Relaxed structures from a DFT study of these cases:
- solid Zr(C6H7N2)2(NMe2)2 (C6H7N2 has SMILES CN=c1cccc[n-]1); molecular crystal, 2 formula units per primitive cell, hypothetical packing copied from the Ti analogue
- gaseous Zr(C6H7N2)2(NMe2)2 (C6H7N2 has SMILES CN=c1cccc[n-]1); 2 formula units per primitive cell, hypothetical packing copied from the Ti analogue

They can include metastable forms, forms that only their symmetry keeps from distorting, and reference structures, such as a clean host or a free molecule. Many lattices were held, and may come from another functional.

The crystal (ZrC16H26N6), relaxed in rev-vdW-DF2 with the lattice free:
{"group": "Fdd2", "cell": {"a": 8.714, "b": 31.362, "c": 13.477}, "sites": [["C", "16b", 0.0266, 0.3884, 0.7746], ["C", "16b", 0.0453, 0.1755, 0.7952], ["C", "16b", 0.0603, 0.0679, 0.1384], ["C", "16b", 0.0716, 0.1964, 0.4634], ["C", "16b", 0.074, 0.2811, 0.6794], ["C", "16b", 0.0851, 0.1025, 0.2045], ["C", "16b", 0.0883, 0.1628, 0.5299], ["C", "16b", 0.1098, 0.4539, 0.3231], ["H", "16b", 0.001, 0.344, 0.0843], ["H", "16b", 0.0088, 0.3619, 0.8262], ["H", "16b", 0.0153, 0.0424, 0.8135], ["H", "16b", 0.0297, 0.1415, 0.7749], ["H", "16b", 0.0307, 0.2833, 0.9637], ["H", "16b", 0.06, 0.3715, 0.4505], ["H", "16b", 0.082, 0.2184, 0.0079], ["H", "16b", 0.1045, 0.1912, 0.7332], ["H", "16b", 0.1099, 0.2668, 0.7506], ["H", "16b", 0.1101, 0.315, 0.6793], ["H", "16b", 0.1115, 0.0151, 0.3689], ["H", "16b", 0.1135, 0.1694, 0.0711], ["H", "16b", 0.1231, 0.1763, 0.8605], ["N", "16b", 0.0723, 0.4558, 0.6452], ["N", "16b", 0.0904, 0.2232, 0.1658], ["N", "16b", 0.0995, 0.3033, 0.3141], ["Zr", "8a", 0, 0, 0.0113]]}

A free molecule (16 C, 26 H, 6 N and 1 Zr atoms), relaxed in rev-vdW-DF2:
49
pbc="F F F"
H -2.135 -3.746 2.809
H -2.074 2.884 3.723
H 0.088 -3.888 3.984
H -4.082 3.071 2.216
H -2.34 -2.203 0.833
H -0.027 1.719 2.841
H 2.003 -2.514 3.183
H -4.004 2.104 -0.077
H 2.457 -0.755 -2.57
H 1.531 -1.26 -4.015
H 2.049 -2.475 -2.81
H -1.525 -1.987 -2.02
H -0.306 -3.204 -2.49
H -0.869 -2.003 -3.684
H 1.189 1.501 -3.089
H 2.818 2.15 -2.735
H 1.372 3.176 -2.5
H 2.223 2.13 0.938
H 1.988 3.549 -0.121
H 3.442 2.53 -0.309
H 3.656 -0.01 0.838
H 3.13 -0.355 2.507
H 3.59 -1.693 1.419
H -2.293 0.29 -2.955
H -3.614 0.256 -1.757
H -2.987 1.817 -2.355
C -1.281 -3.158 2.474
C -2.061 2.473 2.714
C -0.038 -3.228 3.121
C -3.175 2.571 1.865
C -1.396 -2.307 1.379
C -0.927 1.831 2.227
C 1.036 -2.468 2.682
C -3.141 2.037 0.586
N 0.435 -1.237 -2.186
N 1.636 1.661 -1.029
N -0.374 -1.575 0.93
N -0.866 1.321 0.995
N 1.724 -0.785 0.964
N -1.685 0.793 -1.024
C 1.669 -1.439 -2.927
C -0.611 -2.144 -2.613
C 1.76 2.141 -2.396
C 2.353 2.501 -0.091
C 3.08 -0.711 1.458
C -2.691 0.79 -2.062
C 0.847 -1.62 1.561
C -1.952 1.394 0.155
Zr 0.378 0.078 -0.587
